Relaxed structures from a DFT study of these cases:
- (cyclopentadienyl)trimethoxohafnium adsorbed on amorphous WO3 with 4.1 OH per nm² (a model of tungsten's native oxide)
- the reaction O-H* + HfCp(OMe)3 → O-Hf(C5H5)(OMe)2* + MeOH (HfCp(OMe)3 = (cyclopentadienyl)trimethoxohafnium) on amorphous WO3 with 4.1 OH per nm² (a model of tungsten's native oxide)
- the reaction HfCp(OMe)3 → Hf(C5H5)(OMe)2* + OMe* (HfCp(OMe)3 = (cyclopentadienyl)trimethoxohafnium) on amorphous WO3 with 4.1 OH per nm² (a model of tungsten's native oxide)

They can include metastable forms and reference structures, such as a clean host or a free molecule. Learned potentials proposed many of the starting structures, and made any amorphous part.

A slab (C8H20HfO78W24), relaxed in r2SCAN+rVV10 with the first 41 atoms held:
131
Lattice="13 0 0 -6.5 11.2583 0 0 0 32.5" pbc="T T F"
O 9.265 6.312 6
O 4.03 7.802 6.834
O 5.082 1.396 6.901
O 6.802 7.093 6.996
W 8.525 6.497 7.505
O 9.619 2.319 7.848
W 5.19 7.299 7.954
O -4.59 11.031 8.09
O 8.461 4.839 8.161
O -3.351 7.589 8.39
W 5.209 1.922 8.495
O -0.436 8.037 8.542
O 4.078 3.421 8.591
O 6.772 2.964 8.651
O 0 2.267 8.779
O 4.562 5.848 8.786
O 1.914 5.646 9.039
W 8.707 3.062 9.056
O 5.324 8.605 9.173
O 6.236 0.538 9.312
O -2.498 9.728 9.434
O 3.776 1.086 9.534
O 7.17 6.813 9.628
W -1.751 8.041 9.59
W 3.144 4.679 9.686
W -3.952 10.958 9.659
O -5.116 9.355 10.006
O -2.032 6.262 10.066
O 8.383 1.628 10.191
O 9.856 3.882 10.182
O 2.038 3.284 10.321
W 0.402 2.379 10.408
O 1.269 0.734 10.642
W 6.707 8.163 10.662
O -0.513 4.042 10.75
W 7.045 0.512 11.014
O 11.819 1.503 11.228
O 2.555 7.682 11.188
O 1.342 10.29 11.179
O 3.686 5.254 11.292
O -0.996 8.367 11.286
O 5.687 9.833 11.347
W -1.94 4.953 11.47
O 5.272 7.287 11.635
O -3.479 10.411 11.733
O 5.4 0.212 11.765
O 9.293 5.759 12.033
O 7.748 7.839 12.174
W 5.118 11.247 12.221
W 3.59 7.039 12.355
O 7.298 1.691 12.52
O -0.968 6.108 12.458
O 3.184 1.682 12.697
O 3.471 10.979 12.719
O 10.663 3.754 12.813
W 3.816 0.129 12.995
O 0.595 2.839 12.988
W -0.725 8.148 13.172
O 1.051 8.687 13.303
W 8.762 6.825 13.408
O -2.67 7.688 13.406
O 2.398 6.012 13.492
O 3.609 8.448 13.568
O -1.32 9.702 13.619
O 12.614 0.024 13.691
O 7.246 5.852 14.043
O 4.672 5.854 14.135
O 5.319 0.919 14.209
W 6.811 1.878 14.306
O 8.657 2.84 14.409
O 6.087 3.466 14.396
W 2.321 9.707 14.382
O 1.441 11.248 14.435
O -3.686 10.802 14.47
O 9.651 5.424 14.584
W 0.729 3.265 14.656
W 10.182 3.682 14.744
O 10.962 1.756 14.811
O 2.608 3.53 14.814
O 8.234 8.226 14.751
O -0.531 7.284 14.89
O -0.917 4.039 14.956
W 3.107 5.346 15.132
H 0.438 5.841 15.389
O 3.973 10.369 15.352
O 1.097 5.116 15.524
W 6.128 5.444 15.469
H -1.16 7.642 15.544
W 11.797 0.317 15.584
O 0.549 1.797 15.668
O 1.775 8.98 15.842
W -4.163 9.538 15.888
O -2.551 9.009 16.133
O 6.85 10.591 16.102
H 3.726 1.52 16.182
O 7.072 1.763 16.237
O 4.462 4.686 16.216
H 2.311 7.565 16.222
O 2.908 6.766 16.265
O 6.175 6.905 16.323
H 4.638 0.062 16.617
H 7.69 1.113 16.585
H 7.172 3.442 16.598
O 10.034 3.727 16.626
O 7.208 4.431 16.638
C 3.855 0.746 16.942
H 9.199 4.064 16.989
O 2.631 0.015 17.122
O 11.674 0.862 17.272
O -4.764 8.729 17.453
H 2.658 3.276 17.664
H 0.002 3.818 17.653
Hf 0.761 0.725 17.824
H 4.148 1.204 17.885
H 5.797 8.982 18.045
C 1.916 2.907 18.358
C 0.535 3.195 18.356
H -3.079 8.037 18.397
C -4.138 8.23 18.604
H 8.362 7.303 18.895
C 5.821 9.5 19.008
O 6.754 10.555 19.001
H 4.824 9.89 19.234
C 2.171 2.03 19.449
C -0.061 2.498 19.436
H -4.235 8.958 19.413
H 3.131 1.625 19.731
H -1.116 2.482 19.664
H 6.093 8.778 19.784
C 0.953 1.803 20.122
H 0.81 1.139 20.959
